Relaxed structures from a DFT study of flake-C10 adsorbed on Rh(111)

They can include metastable forms and reference structures, such as a clean host or a free molecule. Learned potentials proposed many of the starting structures, and made any amorphous part.

A slab (C10Rh100), relaxed in rev-vdW-DF2 with the first 50 atoms held:
110
Lattice="13.4753 0 0 -6.7377 11.67 0 0 0 22.5" pbc="T T F"
Rh 0 1.556 6
Rh 2.695 1.556 6
Rh 5.39 1.556 6
Rh 8.085 1.556 6
Rh 10.78 1.556 6
Rh -1.347 3.89 6
Rh 1.348 3.89 6
Rh 4.043 3.89 6
Rh 6.738 3.89 6
Rh 9.433 3.89 6
Rh -2.695 6.224 6
Rh 0 6.224 6
Rh 2.695 6.224 6
Rh 5.39 6.224 6
Rh 8.085 6.224 6
Rh -4.043 8.558 6
Rh -1.347 8.558 6
Rh 1.348 8.558 6
Rh 4.043 8.558 6
Rh 6.738 8.558 6
Rh -5.39 10.892 6
Rh -2.695 10.892 6
Rh 0 10.892 6
Rh 2.695 10.892 6
Rh 5.39 10.892 6
Rh 1.348 0.778 8.2
Rh 4.043 0.778 8.2
Rh 6.738 0.778 8.2
Rh 9.433 0.778 8.2
Rh 12.128 0.778 8.2
Rh 0 3.112 8.2
Rh 2.695 3.112 8.2
Rh 5.39 3.112 8.2
Rh 8.085 3.112 8.2
Rh 10.78 3.112 8.2
Rh -1.347 5.446 8.2
Rh 1.348 5.446 8.2
Rh 4.043 5.446 8.2
Rh 6.738 5.446 8.2
Rh 9.433 5.446 8.2
Rh -2.695 7.78 8.2
Rh 0 7.78 8.2
Rh 2.695 7.78 8.2
Rh 5.39 7.78 8.2
Rh 8.085 7.78 8.2
Rh -4.043 10.114 8.2
Rh -1.347 10.114 8.2
Rh 1.348 10.114 8.2
Rh 4.043 10.114 8.2
Rh 6.738 10.114 8.2
Rh 8.103 0.006 10.331
Rh 4.028 2.345 10.336
Rh 9.444 2.34 10.342
Rh -1.36 11.657 10.321
Rh -0.002 0.002 10.354
Rh 2.691 0.01 10.356
Rh 10.78 0.008 10.35
Rh -1.348 2.346 10.354
Rh 6.754 2.33 10.372
Rh 1.344 2.354 10.35
Rh 5.396 4.646 10.408
Rh -2.697 4.684 10.369
Rh 0.004 4.692 10.369
Rh 2.701 4.667 10.386
Rh 8.066 4.65 10.396
Rh -1.346 7.032 10.405
Rh 1.349 7.01 10.387
Rh 4.043 6.987 10.372
Rh 6.737 6.984 10.365
Rh 9.429 6.997 10.373
Rh -5.386 9.332 10.363
Rh -2.678 9.331 10.397
Rh 0.005 9.324 10.35
Rh 2.69 9.325 10.382
Rh 5.388 9.327 10.358
Rh 5.363 1.54 12.423
Rh 0.003 10.902 12.427
Rh -0.023 1.569 12.526
Rh 10.821 1.573 12.513
Rh -1.346 3.915 12.537
Rh 1.321 3.909 12.528
Rh 9.46 3.905 12.539
Rh -4.078 8.52 12.549
Rh 4.077 8.516 12.537
Rh 6.733 8.525 12.533
Rh -5.463 10.864 12.525
Rh 5.399 10.884 12.525
Rh 2.556 1.547 12.614
Rh 8.223 1.589 12.616
Rh -0.015 6.244 12.553
Rh 2.699 6.219 12.557
Rh 5.408 6.197 12.557
Rh 8.064 6.182 12.557
Rh -2.693 6.256 12.556
Rh -2.874 10.849 12.614
Rh 2.822 10.853 12.599
Rh 4.029 3.893 12.719
Rh 1.356 8.543 12.715
Rh -1.377 8.656 12.846
Rh 6.761 3.779 12.859
C 3.772 1.393 14.165
C 4.617 2.559 14.173
C 0.77 9.859 14.175
C 1.611 11.025 14.153
C 4.256 0.081 14.33
C 7.877 0.673 14.325
C 6.025 2.338 14.302
C -0.641 10.081 14.308
C 6.526 0.979 14.672
C -1.134 11.436 14.68
